Relaxed point defects in SiAl6Zn3P4Se8 (I-4)

Each is one defect in a periodic cell, named by the atoms that it adds and removes. Nearby atoms may have rearranged, and its site needn't be the most stable one. Unless it was free, the lattice is the bulk crystal's, which may come from another functional.

One interstitial P atom (Al24P17Se32Si4Zn12, charge +3), loosely relaxed in r2SCAN:
89
Lattice="0 10.9606 0 10.9606 5.4803 0 2.7401 -2.7401 -16.3682" pbc="T T T"
P 4.09 -1.426 -15.073
P 6.893 1.426 -15.084
P 9.594 4.038 -15.095
P 4.081 4.062 -15.081
P 6.892 6.921 -15.056
P 12.392 6.886 -15.089
P 9.559 9.523 -15.055
P 12.381 12.396 -15.079
Zn 8.121 5.33 -13.886
Zn 2.75 -0.018 -13.775
Zn 2.781 5.522 -13.789
Al 11.078 8.28 -13.781
Zn 8.218 10.963 -13.78
Al 5.468 2.726 -13.742
Al 10.994 2.748 -13.715
Al 5.47 8.225 -13.691
Se 4.215 1.297 -12.255
Se 6.7 4.201 -12.257
Se 9.594 6.854 -12.259
Se 6.713 9.711 -12.251
Se 12.203 9.708 -12.257
Se 9.718 12.268 -12.269
Se 12.218 4.201 -12.229
Se 4.214 6.797 -12.224
Al 8.176 2.708 -11.163
Al 2.788 2.823 -11.161
Al 2.743 8.237 -10.992
Al 8.093 8.357 -10.887
P 10.128 6.374 -10.016
Se 4.131 9.693 -9.67
Se 9.611 9.737 -9.655
Se 12.324 12.249 -9.679
Se 6.905 1.401 -9.634
Se 4.058 4.12 -9.637
Se 9.559 4.143 -9.567
Se 6.767 6.807 -9.645
Se 12.359 6.884 -9.564
Zn 5.457 2.743 -8.177
Al 2.74 5.498 -8.178
Al 8.227 11.022 -8.152
Al 2.815 -0.131 -8.079
Al 8.082 5.568 -8.074
Zn 5.449 8.276 -8.14
Zn 11.148 13.566 -8.057
Zn 10.891 8.434 -8.028
Se 4.026 1.394 -6.729
Se 1.468 4.148 -6.662
Se 6.881 4.085 -6.701
Se 4.046 6.872 -6.735
Se 9.539 6.875 -6.72
Se 1.439 9.57 -6.659
Se 6.927 9.611 -6.739
Se 9.534 12.394 -6.699
Al 5.487 10.971 -5.363
Al 5.457 5.492 -5.345
Al 10.957 5.492 -5.312
Al 10.964 11.003 -5.319
Se 6.923 12.451 -4.153
Se 1.45 1.49 -4.14
Se 4.037 4.006 -4.126
Se 9.519 4.008 -4.127
Se 1.456 6.98 -4.113
Se 6.929 6.951 -4.143
Se 4.057 9.488 -4.146
Se 9.523 9.496 -4.148
Al 5.485 2.735 -2.693
Al 5.493 8.224 -2.7
Al 10.966 8.236 -2.696
Al 10.968 13.713 -2.675
Zn 2.752 5.489 -2.614
Zn 8.22 5.483 -2.614
Zn 2.756 10.961 -2.635
Zn 8.221 10.977 -2.641
P 1.332 4.14 -1.321
P 6.804 4.126 -1.317
P 4.181 6.829 -1.315
P 9.656 6.827 -1.328
P 1.331 9.634 -1.317
P 6.808 9.628 -1.33
P 4.178 12.293 -1.314
P 9.648 12.301 -1.317
Si 0.013 0.012 -0.023
Al 2.75 2.735 -0.019
Si 0.019 5.484 -0.034
Si 5.492 5.472 -0.032
Al 2.748 8.226 -0.02
Al 8.229 8.227 -0.04
Si 5.495 10.952 -0.023
Al 8.236 13.703 -0.009

One interstitial P atom (Al24P17Se32Si4Zn12, charge -1), loosely relaxed in r2SCAN:
89
Lattice="0 10.9606 0 10.9606 5.4803 0 2.7401 -2.7401 -16.3682" pbc="T T T"
Si 2.78 8.199 -16.36
Si 13.654 8.276 -16.352
Si 8.235 2.763 -16.345
Al 11.057 5.413 -16.309
Al 5.51 5.456 -16.349
Al 10.862 10.946 -16.344
Si 8.462 7.977 -16.094
P 4.176 -1.453 -15.104
P 12.358 12.373 -15.07
P 6.882 1.465 -15.046
P 9.598 4.041 -15.015
P 4.07 4.082 -15.041
P 12.424 6.884 -15.01
P 6.923 6.762 -14.949
P 9.75 9.449 -14.844
Zn 2.856 -0.031 -13.774
Zn 8.248 10.939 -13.785
Al 10.992 2.716 -13.666
Al 5.493 2.773 -13.676
Zn 2.743 5.506 -13.733
Al 5.544 8.203 -13.695
Zn 8.27 5.391 -13.631
Al 11.128 8.17 -13.518
Se 12.279 4.188 -12.269
Se 4.266 1.308 -12.22
Se 6.757 4.148 -12.159
Se 4.217 6.819 -12.233
Se 9.733 6.764 -12.152
Se 6.778 9.659 -12.249
Se 9.711 12.255 -12.22
Se 12.34 9.661 -12.126
Al 8.238 2.703 -10.956
Al 8.248 8.241 -10.985
Al 2.76 8.251 -10.975
Al 2.835 2.734 -10.918
Se 6.825 6.816 -9.69
Se 6.844 1.304 -9.596
Se 4.174 4.191 -9.58
Se 9.612 4.166 -9.648
Se 12.356 6.801 -9.619
Se 4.119 9.717 -9.648
Se 9.611 9.683 -9.631
Se 12.336 12.288 -9.647
Al 2.759 5.521 -8.177
Al 8.199 5.497 -8.249
Zn 5.508 8.285 -8.234
Zn 10.985 8.252 -8.19
Al 8.232 10.969 -8.155
Zn 10.964 13.7 -8.18
Al 2.736 0.01 -8.146
Zn 5.498 2.742 -8.117
Se 9.462 6.906 -6.808
Se 4.049 6.978 -6.787
Se 4.033 1.392 -6.681
Se 1.438 4.143 -6.73
Se 6.933 4.16 -6.73
Se 1.401 9.589 -6.713
Se 6.915 9.596 -6.715
Se 9.516 12.375 -6.71
Al 10.818 5.473 -5.47
Al 5.526 5.645 -5.457
Al 5.473 10.969 -5.357
Al 10.953 10.989 -5.377
Se 1.252 1.479 -4.287
Se 4.107 4.22 -4.251
Se 9.483 4.011 -4.111
Se 1.397 6.991 -4.12
Se 6.972 7.032 -4.125
Se 4.083 9.447 -4.121
Se 9.528 9.54 -4.106
Se 6.852 12.432 -4.073
Zn 2.499 10.827 -2.859
Al 5.388 2.838 -2.723
Al 10.98 8.263 -2.668
Al 10.906 13.691 -2.656
Zn 2.733 5.503 -2.633
Zn 8.232 5.534 -2.591
Al 5.516 8.213 -2.631
Zn 8.175 10.97 -2.57
P 3.486 1.735 -2.006
P 1.268 4.237 -1.275
P 6.786 4.204 -1.325
P 4.175 6.819 -1.295
P 9.719 6.811 -1.29
P 1.319 9.57 -1.298
P 9.57 12.331 -1.276
P 6.905 9.508 -1.237
P 5.002 12.574 -0.479
Al 2.747 2.791 -0.069

One interstitial P atom (Al24P17Se32Si4Zn12, charge -3), relaxed in r2SCAN:
89
Lattice="0 10.9606 0 10.9606 5.4803 0 2.7401 -2.7401 -16.3682" pbc="T T T"
Si 8.242 2.72 -16.329
Al 5.434 5.42 -16.345
Al 11.09 5.378 -16.332
Si 2.831 8.215 -16.331
Si 13.683 8.216 -16.349
Al 10.865 10.784 -16.314
P 9.667 8.418 -16.221
Si 7.531 8.747 -15.859
P 6.848 1.457 -15.05
P 12.403 12.385 -15.15
P 4.122 -1.393 -15.032
P 4.047 4.037 -15.028
P 9.599 4.006 -15.019
P 6.695 6.825 -14.989
P 12.401 6.903 -15.014
Zn 7.842 10.438 -14.208
P 10.12 10.567 -14.172
Al 10.84 8.385 -13.922
Zn 8.24 5.511 -13.799
Zn 2.78 0.016 -13.703
Al 10.923 2.532 -13.654
Al 5.488 2.758 -13.653
Zn 2.662 5.479 -13.723
Al 5.423 8.191 -13.595
Se 12.21 4.166 -12.282
Se 9.694 6.891 -12.342
Se 4.315 1.27 -12.177
Se 6.714 4.267 -12.232
Se 4.116 6.794 -12.157
Se 12.362 9.521 -12.167
Se 6.686 9.638 -12.142
Se 9.656 12.477 -11.929
Al 8.236 8.235 -11.014
Al 2.673 8.262 -10.976
Al 2.862 2.722 -10.934
Al 8.199 2.933 -10.881
Se 6.853 1.393 -9.563
Se 4.205 4.177 -9.554
Se 6.855 6.818 -9.61
Se 12.382 6.788 -9.595
Se 4.093 9.661 -9.596
Se 9.619 9.659 -9.636
Se 12.32 12.289 -9.583
Se 9.602 4.344 -9.535
Al 2.791 5.516 -8.177
Zn 10.991 8.236 -8.189
Zn 5.497 8.25 -8.173
Al 8.246 10.987 -8.193
Zn 10.94 13.755 -8.19
Al 2.751 0.007 -8.122
Zn 5.505 2.752 -8.066
Al 8.205 5.571 -8.092
Se 1.496 4.111 -6.741
Se 4.09 6.881 -6.695
Se 9.542 6.935 -6.669
Se 1.424 9.587 -6.685
Se 6.941 9.605 -6.721
Se 9.55 12.355 -6.715
Se 4.059 1.374 -6.647
Se 6.946 4.136 -6.642
Al 10.937 5.489 -5.366
Al 11.039 10.984 -5.416
Al 5.497 5.497 -5.316
Al 5.52 10.955 -5.334
Se 1.429 1.464 -4.168
Se 9.629 9.475 -4.236
Se 4.062 4.007 -4.113
Se 9.542 3.996 -4.108
Se 6.935 6.937 -4.066
Se 1.47 6.967 -4.124
Se 4.121 9.471 -4.084
Se 6.916 12.399 -4.048
Al 10.975 8.213 -2.688
Zn 2.7 10.932 -2.669
Zn 8.386 10.879 -2.671
Al 5.452 2.708 -2.607
Zn 2.763 5.482 -2.591
Al 5.545 8.237 -2.577
Al 10.988 13.697 -2.648
Zn 8.231 5.431 -2.536
P 7.086 9.481 -1.358
P 3.925 12.393 -1.385
P 6.79 4.084 -1.262
P 1.265 4.187 -1.328
P 4.187 6.814 -1.272
P 9.739 6.761 -1.305
P 1.365 9.596 -1.313
P 9.68 12.296 -1.316
Al 2.672 2.835 -0.001

One interstitial P atom (Al24P17Se32Si4Zn12, charge +2, atomic moments summing to 0.6 μB), loosely relaxed in r2SCAN:
89
Lattice="0 10.9606 0 10.9606 5.4803 0 2.7401 -2.7401 -16.3682" pbc="T T T"
P 4.086 -1.417 -15.069
P 6.89 1.426 -15.085
P 9.577 4.042 -15.092
P 4.075 4.069 -15.079
P 6.863 6.922 -15.08
P 12.385 6.894 -15.088
P 9.563 9.538 -15.075
P 12.362 12.404 -15.074
Zn 8.106 5.352 -13.89
Zn 2.747 -0.006 -13.766
Zn 2.756 5.519 -13.782
Al 11.062 8.284 -13.775
Zn 8.218 10.956 -13.78
Al 5.466 2.729 -13.742
Al 10.964 2.745 -13.701
Al 5.472 8.234 -13.686
Se 9.512 6.911 -12.383
Se 4.216 1.311 -12.255
Se 6.712 4.177 -12.261
Se 6.717 9.71 -12.253
Se 9.701 12.253 -12.26
Se 12.222 4.189 -12.235
Se 4.204 6.803 -12.238
Se 12.231 9.683 -12.244
Al 8.127 2.642 -11.111
Al 2.844 2.845 -11.075
Al 2.744 8.234 -10.973
Al 8.121 8.329 -10.887
P 10.32 6.126 -10.265
Se 4.134 9.68 -9.653
Se 12.327 12.253 -9.658
Se 6.819 1.31 -9.631
Se 4.16 4.21 -9.628
Se 6.78 6.813 -9.64
Se 9.604 9.719 -9.64
Se 9.439 3.993 -9.514
Se 12.512 7.012 -9.461
Zn 5.486 2.758 -8.154
Al 2.755 5.499 -8.166
Al 8.213 11 -8.151
Al 2.837 -0.056 -8.098
Al 8.132 5.568 -8.119
Zn 5.45 8.255 -8.133
Zn 10.887 8.383 -8.053
Zn 11.09 13.587 -8.079
Se 4.064 1.405 -6.688
Se 1.461 4.148 -6.667
Se 6.901 4.115 -6.693
Se 4.026 6.891 -6.704
Se 9.532 6.881 -6.714
Se 1.437 9.597 -6.71
Se 6.933 9.586 -6.718
Se 9.517 12.379 -6.691
Al 5.464 5.502 -5.359
Al 5.509 10.969 -5.359
Al 10.96 5.496 -5.348
Al 10.966 10.999 -5.337
Se 1.442 1.49 -4.139
Se 4.044 4.016 -4.128
Se 9.524 4.018 -4.136
Se 1.444 6.986 -4.115
Se 6.917 6.967 -4.133
Se 4.059 9.503 -4.134
Se 9.532 9.505 -4.132
Se 6.933 12.45 -4.133
Al 5.484 2.742 -2.695
Al 5.484 8.228 -2.69
Al 10.966 8.234 -2.691
Al 10.958 13.72 -2.68
Zn 2.747 5.494 -2.625
Zn 8.221 5.495 -2.63
Zn 2.746 10.971 -2.631
Zn 8.224 10.975 -2.624
P 1.328 4.149 -1.322
P 6.804 4.14 -1.33
P 4.17 6.829 -1.313
P 9.651 6.83 -1.322
P 1.315 9.642 -1.32
P 6.802 9.628 -1.319
P 4.172 12.304 -1.315
P 9.647 12.309 -1.313
Si 0.004 0.016 -0.013
Al 2.743 2.742 -0.018
Si 0.014 5.489 -0.028
Si 5.488 5.472 -0.033
Al 2.729 8.231 -0.03
Al 8.224 8.227 -0.03
Si 5.486 10.958 -0.022
Al 8.226 13.716 -0.017

One interstitial P atom (Al24P17Se32Si4Zn12, charge -2, atomic moments summing to 0.5 μB), loosely relaxed in r2SCAN:
89
Lattice="0 10.9606 0 10.9606 5.4803 0 2.7401 -2.7401 -16.3682" pbc="T T T"
Al 5.416 5.425 -16.35
Si 8.234 2.735 -16.319
Al 11.106 5.412 -16.345
Si 2.813 8.223 -16.337
Si 13.68 8.234 -16.349
P 9.629 8.417 -16.16
Al 10.861 10.844 -16.245
Si 7.484 8.73 -15.867
P 6.814 1.471 -15.063
P 12.395 12.413 -15.114
P 4.103 -1.396 -15.029
P 4.037 4.055 -15.024
P 9.595 4.068 -15.043
P 6.66 6.821 -14.975
P 12.405 6.917 -15.011
Zn 7.671 10.417 -14.205
P 9.939 10.458 -14.144
Al 10.838 8.326 -13.85
Zn 8.229 5.533 -13.797
Zn 2.8 0.05 -13.707
Al 11.026 2.748 -13.677
Al 5.473 2.77 -13.656
Zn 2.667 5.488 -13.712
Al 5.385 8.181 -13.582
Se 9.676 6.855 -12.302
Se 4.311 1.289 -12.177
Se 6.789 4.192 -12.237
Se 12.265 4.239 -12.226
Se 12.345 9.519 -12.189
Se 4.106 6.773 -12.142
Se 6.639 9.623 -12.117
Se 9.864 12.38 -12.093
Al 8.28 2.782 -10.98
Al 8.222 8.229 -10.996
Al 2.847 2.727 -10.924
Al 2.691 8.251 -10.934
Se 6.902 1.336 -9.614
Se 4.216 4.172 -9.572
Se 9.62 4.235 -9.593
Se 6.851 6.794 -9.623
Se 12.376 6.787 -9.597
Se 4.106 9.662 -9.582
Se 9.623 9.657 -9.646
Se 12.338 12.265 -9.566
Al 2.816 5.5 -8.159
Al 8.222 5.51 -8.152
Zn 5.506 8.235 -8.167
Zn 10.995 8.24 -8.189
Al 8.261 10.963 -8.176
Zn 10.969 13.727 -8.16
Al 2.754 0.01 -8.117
Zn 5.554 2.736 -8.119
Se 4.093 1.382 -6.677
Se 1.495 4.11 -6.735
Se 6.963 4.118 -6.662
Se 4.094 6.883 -6.679
Se 9.531 6.902 -6.721
Se 1.442 9.581 -6.674
Se 6.946 9.589 -6.712
Se 9.55 12.35 -6.705
Al 10.928 5.486 -5.387
Al 11.037 10.983 -5.408
Al 5.522 5.501 -5.323
Al 5.527 10.961 -5.339
Se 1.412 1.471 -4.186
Se 9.611 9.484 -4.227
Se 4.084 4.026 -4.098
Se 9.535 4.004 -4.108
Se 1.458 6.98 -4.115
Se 4.119 9.482 -4.081
Se 6.914 12.422 -4.051
Se 6.939 6.949 -4.033
Al 10.973 8.223 -2.698
Zn 2.67 10.937 -2.692
Zn 8.403 10.939 -2.686
Al 5.451 2.709 -2.595
Zn 2.772 5.507 -2.595
Al 5.548 8.281 -2.56
Al 10.968 13.705 -2.646
Zn 8.225 5.424 -2.531
P 3.906 12.386 -1.393
P 1.258 4.207 -1.336
P 4.195 6.838 -1.264
P 9.731 6.767 -1.311
P 1.343 9.607 -1.311
P 7.118 9.552 -1.348
P 9.658 12.336 -1.272
P 6.781 4.089 -1.231
Al 2.647 2.836 -0.019

One interstitial Zn atom (Al24P16Se32Si4Zn13, charge +2), loosely relaxed in r2SCAN:
89
Lattice="0 10.9606 0 10.9606 5.4803 0 2.7401 -2.7401 -16.3682" pbc="T T T"
P 4.084 -1.408 -15.07
P 6.875 1.448 -15.07
P 4.071 4.081 -15.066
P 9.55 4.075 -15.08
P 6.859 6.932 -15.069
P 12.355 6.932 -15.082
P 9.55 9.561 -15.071
P 12.351 12.405 -15.072
Zn 2.802 0.092 -13.824
Zn 8.137 5.429 -13.823
Zn 2.732 5.508 -13.769
Zn 8.207 10.977 -13.769
Al 10.899 2.714 -13.738
Al 5.472 2.761 -13.709
Al 5.47 8.242 -13.682
Al 11.006 8.292 -13.739
Se 12.322 4.117 -12.309
Se 9.581 6.888 -12.31
Se 4.211 1.328 -12.233
Se 6.728 4.197 -12.232
Se 4.206 6.795 -12.238
Se 6.735 9.691 -12.24
Se 12.221 9.687 -12.229
Se 9.684 12.28 -12.23
Al 8.151 2.703 -11.029
Al 2.793 2.824 -11.026
Zn 10.95 5.504 -10.87
Al 2.798 8.178 -10.892
Al 8.144 8.311 -10.892
Se 6.818 1.318 -9.623
Se 4.131 4.206 -9.62
Se 6.81 6.798 -9.63
Se 4.134 9.689 -9.63
Se 9.599 9.714 -9.636
Se 12.304 12.259 -9.631
Se 9.518 4.098 -9.531
Se 12.386 6.911 -9.532
Zn 5.47 2.755 -8.157
Al 2.794 -0.03 -8.102
Al 2.739 5.491 -8.149
Al 8.151 5.561 -8.099
Zn 5.473 8.243 -8.129
Zn 10.878 8.34 -8.09
Al 8.206 10.997 -8.147
Zn 11.032 13.635 -8.08
Se 4.042 1.411 -6.692
Se 1.436 4.12 -6.687
Se 6.898 4.113 -6.701
Se 4.029 6.887 -6.706
Se 9.521 6.894 -6.7
Se 1.432 9.598 -6.696
Se 6.919 9.597 -6.706
Se 9.512 12.367 -6.686
Al 5.462 5.504 -5.354
Al 5.486 10.979 -5.355
Al 10.956 5.506 -5.345
Al 10.954 10.983 -5.342
Se 1.435 1.498 -4.127
Se 4.032 4.023 -4.126
Se 9.515 4.03 -4.132
Se 1.431 6.982 -4.125
Se 6.904 6.977 -4.128
Se 4.04 9.511 -4.128
Se 9.517 9.505 -4.121
Se 6.918 12.46 -4.13
Al 5.476 2.758 -2.69
Al 5.47 8.242 -2.686
Al 10.957 8.243 -2.682
Al 10.952 13.727 -2.687
Zn 2.733 5.502 -2.625
Zn 8.211 5.505 -2.626
Zn 2.737 10.982 -2.62
Zn 8.212 10.983 -2.623
P 1.314 4.162 -1.311
P 6.789 4.162 -1.319
P 4.153 6.842 -1.313
P 9.638 6.841 -1.312
P 1.305 9.648 -1.313
P 6.789 9.642 -1.312
P 4.164 12.32 -1.312
P 9.639 12.322 -1.317
Al 2.742 2.759 -0.015
Si 5.466 5.495 -0.024
Si 10.952 5.507 -0.011
Al 2.724 8.245 -0.017
Al 8.213 8.242 -0.023
Si 5.473 10.976 -0.012
Si 10.962 10.992 -0.021
Al 8.212 13.721 -0.022

One interstitial Al atom (Al25P16Se32Si4Zn12, charge +3), relaxed in r2SCAN:
89
Lattice="0 10.9606 0 10.9606 5.4803 0 2.7401 -2.7401 -16.3682" pbc="T T T"
P 4.063 -1.436 -15.088
P 6.859 1.413 -15.083
P 4.074 4.03 -15.085
P 9.541 4.033 -15.083
P 6.874 6.879 -15.088
P 12.356 6.891 -15.082
P 9.537 9.519 -15.122
P 12.358 12.367 -15.122
Zn 2.831 5.57 -13.866
Zn 8.098 10.829 -13.867
Zn 2.733 -0.011 -13.787
Al 11.04 2.788 -13.791
Zn 8.208 5.455 -13.788
Al 10.856 8.137 -13.792
Al 5.468 2.723 -13.706
Al 5.47 8.203 -13.749
Se 4.185 1.298 -12.256
Se 6.753 4.149 -12.257
Se 4.229 6.768 -12.252
Se 12.305 9.56 -12.321
Se 9.587 12.328 -12.324
Se 12.203 4.178 -12.248
Se 9.693 6.75 -12.246
Se 6.704 9.641 -12.247
Al 8.141 8.135 -11.092
Al 2.793 8.273 -11.095
Al 2.813 2.646 -10.861
Al 8.122 2.802 -10.86
Al 10.946 10.946 -10.909
Se 6.777 1.268 -9.652
Se 4.156 4.18 -9.654
Se 9.604 4.21 -9.656
Se 12.292 6.722 -9.654
Se 6.834 6.791 -9.64
Se 4.097 9.624 -9.647
Se 9.532 9.556 -9.561
Se 12.363 12.335 -9.561
Al 2.733 -0.037 -8.164
Al 8.202 5.488 -8.165
Zn 5.46 8.212 -8.18
Zn 5.465 2.727 -8.132
Al 2.81 5.371 -8.098
Zn 11.081 8.082 -8.06
Al 8.126 11.042 -8.097
Zn 10.823 13.811 -8.066
Se 4.018 1.364 -6.73
Se 1.437 4.073 -6.692
Se 6.917 4.086 -6.732
Se 4.023 6.864 -6.73
Se 9.505 6.863 -6.711
Se 1.433 9.548 -6.71
Se 6.912 9.547 -6.733
Se 9.504 12.341 -6.693
Al 5.473 5.464 -5.381
Al 10.948 5.464 -5.362
Al 5.463 10.943 -5.381
Al 10.949 10.947 -5.344
Se 4.035 3.993 -4.156
Se 6.903 6.941 -4.156
Se 4.036 9.465 -4.156
Se 6.898 12.415 -4.154
Se 1.426 1.457 -4.145
Se 9.511 3.992 -4.143
Se 1.431 6.938 -4.143
Se 9.508 9.47 -4.148
Al 5.464 2.722 -2.712
Al 5.467 8.198 -2.708
Al 10.95 8.208 -2.704
Zn 2.735 10.937 -2.651
Al 10.952 13.688 -2.703
Zn 2.737 5.455 -2.64
Zn 8.202 5.472 -2.647
Zn 8.197 10.947 -2.647
P 1.303 4.128 -1.328
P 6.781 4.126 -1.339
P 4.156 6.796 -1.329
P 9.629 6.81 -1.337
P 1.312 9.604 -1.333
P 6.785 9.597 -1.335
P 4.147 12.282 -1.338
P 9.632 12.28 -1.339
Si 10.962 5.479 -0.055
Si 5.452 10.927 -0.055
Al 8.207 13.684 -0.062
Al 2.723 2.722 -0.037
Si 5.468 5.454 -0.036
Al 2.734 8.199 -0.037
Al 8.208 8.203 -0.032
Si 10.946 10.95 -0.038

One interstitial Si atom (Al24P16Se32Si5Zn12, charge +4), relaxed in r2SCAN:
89
Lattice="0 10.9606 0 10.9606 5.4803 0 2.7401 -2.7401 -16.3682" pbc="T T T"
P 4.059 -1.432 -15.087
P 6.86 1.418 -15.077
P 4.071 4.027 -15.077
P 9.537 4.024 -15.073
P 6.878 6.878 -15.087
P 12.359 6.904 -15.071
P 9.532 9.522 -15.141
P 12.361 12.366 -15.144
Zn 2.861 5.611 -13.9
Zn 8.067 10.794 -13.9
Zn 2.731 -0.009 -13.789
Al 11.073 2.798 -13.816
Zn 8.207 5.453 -13.791
Al 10.824 8.133 -13.814
Al 5.466 8.201 -13.76
Al 5.467 2.724 -13.699
Se 4.245 6.752 -12.25
Se 12.267 9.614 -12.283
Se 6.686 9.652 -12.251
Se 9.633 12.278 -12.285
Se 4.158 1.317 -12.249
Se 6.776 4.13 -12.249
Se 12.192 4.181 -12.247
Se 9.702 6.747 -12.249
Al 8.141 8.143 -11.143
Al 2.794 8.267 -11.144
Si 10.944 10.943 -10.919
Al 2.823 2.643 -10.812
Al 8.111 2.804 -10.814
Se 6.76 1.255 -9.653
Se 4.175 4.192 -9.653
Se 9.609 4.223 -9.662
Se 12.284 6.71 -9.654
Se 6.871 6.834 -9.641
Se 4.061 9.585 -9.647
Se 9.59 9.603 -9.603
Se 12.302 12.286 -9.609
Al 2.727 -0.052 -8.159
Al 8.205 5.5 -8.161
Zn 5.459 8.212 -8.179
Zn 5.467 2.722 -8.115
Al 2.823 5.335 -8.079
Al 8.115 11.079 -8.076
Zn 11.136 8.041 -8.009
Zn 10.768 13.849 -8.029
Se 4.021 1.348 -6.734
Se 1.439 4.074 -6.668
Se 6.917 4.095 -6.736
Se 4.008 6.869 -6.742
Se 9.506 6.87 -6.705
Se 1.427 9.537 -6.705
Se 6.926 9.541 -6.746
Se 9.502 12.345 -6.67
Al 5.465 5.467 -5.378
Al 5.472 10.936 -5.374
Al 10.946 5.464 -5.343
Al 10.95 10.95 -5.313
Se 4.033 3.989 -4.16
Se 6.901 6.942 -4.164
Se 4.037 9.46 -4.16
Se 6.905 12.413 -4.156
Se 1.431 1.458 -4.145
Se 9.502 3.993 -4.141
Se 1.439 6.945 -4.139
Se 9.505 9.464 -4.148
Al 5.465 2.719 -2.718
Al 5.466 8.193 -2.71
Al 10.954 8.21 -2.704
Zn 2.742 10.935 -2.656
Al 10.951 13.692 -2.704
Zn 2.741 5.453 -2.641
Zn 8.196 5.481 -2.648
Zn 8.197 10.939 -2.647
P 1.305 4.13 -1.326
P 6.776 4.13 -1.344
P 4.154 6.795 -1.326
P 9.628 6.816 -1.336
P 1.317 9.604 -1.336
P 6.786 9.589 -1.335
P 4.146 12.283 -1.341
P 9.634 12.278 -1.345
Si 10.968 5.486 -0.068
Si 5.449 10.922 -0.068
Al 8.206 13.684 -0.083
Al 2.723 2.722 -0.039
Si 5.467 5.453 -0.039
Al 2.734 8.2 -0.035
Al 8.209 8.204 -0.024
Si 10.946 10.953 -0.041

One interstitial Si atom (Al24P16Se32Si5Zn12, charge +3, atomic moments summing to 0.6 μB), loosely relaxed in r2SCAN:
89
Lattice="0 10.9606 0 10.9606 5.4803 0 2.7401 -2.7401 -16.3682" pbc="T T T"
P 4.063 -1.438 -15.09
P 6.853 1.418 -15.096
P 4.079 4.03 -15.092
P 9.542 4.047 -15.093
P 6.873 6.882 -15.091
P 12.356 6.88 -15.094
P 9.543 9.513 -15.114
P 12.354 12.372 -15.113
Zn 2.841 5.575 -13.873
Zn 8.097 10.835 -13.881
Zn 2.735 -0.012 -13.786
Al 11.026 2.796 -13.792
Zn 8.207 5.46 -13.786
Al 10.868 8.127 -13.792
Al 5.465 2.721 -13.706
Al 5.467 8.201 -13.746
Se 12.344 9.532 -12.354
Se 9.548 12.355 -12.352
Se 4.207 1.275 -12.253
Se 6.727 4.174 -12.263
Se 6.715 9.641 -12.255
Se 12.203 4.176 -12.248
Se 4.224 6.767 -12.247
Se 9.693 6.753 -12.242
Al 8.126 8.121 -11.086
Al 2.804 8.285 -11.089
Al 2.822 2.63 -10.873
Al 8.109 2.82 -10.876
Si 10.95 10.947 -10.906
Se 4.144 4.176 -9.651
Se 9.596 4.206 -9.653
Se 12.3 6.717 -9.654
Se 6.791 1.276 -9.65
Se 6.816 6.775 -9.634
Se 4.109 9.644 -9.645
Se 9.501 9.517 -9.533
Se 12.4 12.373 -9.528
Al 2.733 -0.04 -8.153
Al 8.2 5.489 -8.157
Zn 5.459 8.216 -8.178
Zn 5.463 2.726 -8.129
Al 2.818 5.383 -8.089
Zn 11.082 8.069 -8.059
Al 8.115 11.026 -8.091
Zn 10.812 13.812 -8.059
Se 4.014 1.369 -6.72
Se 1.429 4.077 -6.701
Se 6.917 4.081 -6.725
Se 4.043 6.862 -6.714
Se 9.508 6.857 -6.698
Se 6.897 9.545 -6.713
Se 1.423 9.55 -6.698
Se 9.501 12.33 -6.7
Al 5.484 5.461 -5.366
Al 5.453 10.946 -5.369
Al 10.948 5.465 -5.344
Al 10.95 10.948 -5.343
Se 4.033 3.988 -4.156
Se 6.915 6.946 -4.154
Se 4.028 9.459 -4.154
Se 9.505 9.47 -4.151
Se 6.898 12.422 -4.157
Se 1.434 1.464 -4.146
Se 9.507 3.982 -4.142
Se 1.434 6.941 -4.146
Al 5.464 2.722 -2.713
Al 5.47 8.198 -2.712
Al 10.948 8.206 -2.71
Zn 2.734 10.94 -2.652
Zn 8.2 10.953 -2.654
Al 10.954 13.685 -2.705
Zn 2.738 5.458 -2.644
Zn 8.205 5.466 -2.649
P 1.298 4.131 -1.338
P 6.784 4.122 -1.34
P 4.161 6.795 -1.334
P 9.633 6.802 -1.343
P 1.313 9.605 -1.337
P 6.784 9.606 -1.345
P 4.146 12.283 -1.339
P 9.631 12.282 -1.339
Si 10.962 5.475 -0.054
Al 8.207 8.205 -0.052
Si 5.454 10.931 -0.055
Al 8.208 13.684 -0.055
Al 2.716 2.725 -0.045
Si 5.474 5.455 -0.04
Al 2.739 8.199 -0.044
Si 10.946 10.95 -0.041
